Relaxed crystal structures

DySCl (P21/c), relaxed in r2SCAN:
{"group": "P2_1/c", "cell": {"a": 6.628, "b": 6.648, "c": 6.801, "beta": 101.01}, "sites": [["Dy", "4e", 0.1885, 0.0443, 0.2935], ["S", "4e", 0.0636, 0.7427, 0.5122], ["Cl", "4e", 0.4383, 0.1687, 0.6595]]}

DySI (Pmmn), relaxed in r2SCAN:
{"group": "Pmmn", "origin": 2, "cell": {"a": 4.183, "b": 5.331, "c": 9.662}, "sites": [["Dy", "2b", 0.25, 0.75, 0.1173], ["S", "2a", 0.25, 0.25, 0.0653], ["I", "2a", 0.25, 0.25, 0.6542]]}

DyAsS (Pnma), relaxed in r2SCAN:
{"group": "Pnma", "cell": {"a": 16.951, "b": 3.81, "c": 3.841}, "sites": [["Dy", "4c", 0.1457, 0.25, 0.7364], ["S", "4c", 0.3129, 0.25, 0.739], ["As", "4c", 0.0014, 0.25, 0.2166]]}

DySI (P21/c), relaxed in r2SCAN:
{"group": "P2_1/c", "cell": {"a": 7.043, "b": 7.097, "c": 6.886, "beta": 98.54}, "sites": [["Dy", "4e", 0.1619, 0.0311, 0.2863], ["S", "4e", 0.0517, 0.7388, 0.5063], ["I", "4e", 0.4075, 0.1065, 0.7249]]}

Dy2TeS2 (P-3m1), relaxed in r2SCAN:
{"group": "P-3m1", "cell": {"a": 4.47, "c": 7.639}, "sites": [["Dy", "2d", "1/3", "2/3", 0.2308], ["S", "2d", "1/3", "2/3", 0.8658], ["Te", "1b", 0, 0, 0.5]]}

Dy2TeS2 (Immm), relaxed in r2SCAN:
{"group": "Immm", "cell": {"a": 4.187, "b": 5.339, "c": 13.456}, "sites": [["Dy", "4j", 0.5, 0, 0.1664], ["S", "4i", 0, 0, 0.2962], ["Te", "2a", 0, 0, 0]]}

Dy2SeS2 (P-3m1), relaxed in r2SCAN:
{"group": "P-3m1", "cell": {"a": 4.384, "c": 7.328}, "sites": [["Dy", "2d", "1/3", "2/3", 0.2479], ["S", "2d", "1/3", "2/3", 0.8617], ["Se", "1b", 0, 0, 0.5]]}

Dy4Te3S4 (C2/m), relaxed in r2SCAN:
{"group": "C2/m", "cell": {"a": 14.657, "b": 4.202, "c": 10.548, "beta": 110.21}, "sites": [["Dy", "4i", 0.6699, 0, 0.0891], ["Dy", "4i", 0.6532, 0, 0.576], ["S", "4i", 0.292, 0, 0.1437], ["S", "4i", 0.2784, 0, 0.6393], ["Te", "2a", 0, 0, 0], ["Te", "4i", 0.0021, 0, 0.3679]]}

Dy3Te2S3 (C2/m), relaxed in r2SCAN:
{"group": "C2/m", "cell": {"a": 6.739, "b": 13.72, "c": 9.9, "beta": 95.67}, "sites": [["Dy", "8j", 0.1599, 0.1595, 0.8386], ["Dy", "4h", 0, 0.3314, 0.5], ["S", "4g", 0, 0.2876, 0], ["S", "8j", 0.3289, 0.2888, 0.6688], ["Te", "4i", 0.3684, 0, 0.6824], ["Te", "4i", 0.1755, 0, 0.0907]]}
